Relaxed crystal structures

ThHfZr2N4 (R3m), relaxed in r2SCAN+rVV10:
{"group": "R3m", "cell": {"a": 3.273, "c": 33.526}, "sites": [["Th", "3a", 0, 0, 0], ["Hf", "3a", 0, 0, 0.2458], ["Zr", "3a", 0, 0, 0.4999], ["Zr", "3a", 0, 0, 0.7547], ["N", "3a", 0, 0, 0.1278], ["N", "3a", 0, 0, 0.3852], ["N", "3a", 0, 0, 0.6131], ["N", "3a", 0, 0, 0.8738]]}

YZrNbN3 (R3m), relaxed in r2SCAN+rVV10:
{"group": "R3m", "cell": {"a": 3.172, "c": 25.268}, "sites": [["Nb", "3a", 0, 0, 0], ["Zr", "3a", 0, 0, 0.1135], ["Y", "3a", 0, 0, 0.5572], ["N", "3a", 0, 0, 0.3881], ["N", "3a", 0, 0, 0.8311], ["N", "3a", 0, 0, 0.2829]]}

YZrNbN3 (P3m1), relaxed in r2SCAN+rVV10:
{"group": "P3m1", "cell": {"a": 3.258, "c": 7.938}, "sites": [["Y", "1a", 0, 0, 0], ["N", "1b", "1/3", "2/3", 0.188], ["Zr", "1c", "2/3", "1/3", 0.3529], ["N", "1a", 0, 0, 0.5111], ["Nb", "1b", "1/3", "2/3", 0.6643], ["N", "1c", "2/3", "1/3", 0.8192]]}

KZr2Te3 (P-6m2), relaxed in r2SCAN+rVV10:
{"group": "P-6m2", "cell": {"a": 3.995, "c": 12.373}, "sites": [["K", "1a", 0, 0, 0], ["Te", "2h", "1/3", "2/3", 0.2066], ["Zr", "2g", 0, 0, 0.3511], ["Te", "1f", "2/3", "1/3", 0.5]]}

Ca3CuZr2N4 (R3m), relaxed in r2SCAN+rVV10:
{"group": "R3m", "cell": {"a": 3.311, "c": 47.14}, "sites": [["Ca", "3a", 0, 0, 0], ["Ca", "3a", 0, 0, 0.4505], ["Ca", "3a", 0, 0, 0.5496], ["Zr", "3a", 0, 0, 0.7253], ["Zr", "3a", 0, 0, 0.2747], ["Cu", "3a", 0, 0, 0.8332], ["N", "3a", 0, 0, 0.3671], ["N", "3a", 0, 0, 0.633], ["N", "3a", 0, 0, 0.0853], ["N", "3a", 0, 0, 0.9146]]}

CaZrTa2N4 (P-3m1), relaxed in PBEsol:
{"group": "P-3m1", "cell": {"a": 3.101, "c": 10.911}, "sites": [["Ca", "1a", 0, 0, 0], ["Zr", "1b", 0, 0, 0.5], ["Ta", "2d", "2/3", "1/3", 0.2583], ["N", "2d", "1/3", "2/3", 0.1446], ["N", "2d", "1/3", "2/3", 0.3789]]}

Zr2Si2AsTe (P4mm), relaxed in r2SCAN+rVV10:
{"group": "P4mm", "cell": {"a": 3.68, "c": 8.59}, "sites": [["Si", "2c", 0.5, 0, 0], ["Zr", "1a", 0, 0, 0.2527], ["As", "1b", 0.5, 0.5, 0.3596], ["Te", "1a", 0, 0, 0.6059], ["Zr", "1b", 0.5, 0.5, 0.7533]]}

SrZrWN3 (P3m1), relaxed in PBEsol:
{"group": "P3m1", "cell": {"a": 3.217, "c": 8.269}, "sites": [["Sr", "1a", 0, 0, 0], ["N", "1b", "1/3", "2/3", 0.2157], ["Zr", "1c", "2/3", "1/3", 0.3591], ["N", "1a", 0, 0, 0.5181], ["W", "1b", "1/3", "2/3", 0.6583], ["N", "1c", "2/3", "1/3", 0.7906]]}

YZrNbN3 (P3m1), relaxed in PBEsol:
{"group": "P3m1", "cell": {"a": 3.237, "c": 7.906}, "sites": [["Y", "1a", 0, 0, 0], ["N", "1b", "1/3", "2/3", 0.1878], ["Zr", "1c", "2/3", "1/3", 0.3518], ["N", "1a", 0, 0, 0.5118], ["Nb", "1b", "1/3", "2/3", 0.6643], ["N", "1c", "2/3", "1/3", 0.8176]]}

ThZrN2 (R-3m), relaxed in r2SCAN+rVV10:
{"group": "R-3m", "cell": {"a": 3.355, "c": 17.508}, "sites": [["Th", "3a", 0, 0, 0], ["Zr", "3b", 0, 0, 0.5], ["N", "6c", 0, 0, 0.2366]]}

Zr2SbN (P63/mmc), relaxed in r2SCAN+rVV10:
{"group": "P6_3/mmc", "cell": {"a": 3.479, "c": 13.234}, "sites": [["Zr", "4f", "1/3", "2/3", 0.0862], ["N", "2a", 0, 0, 0], ["Sb", "2d", "1/3", "2/3", 0.75]]}
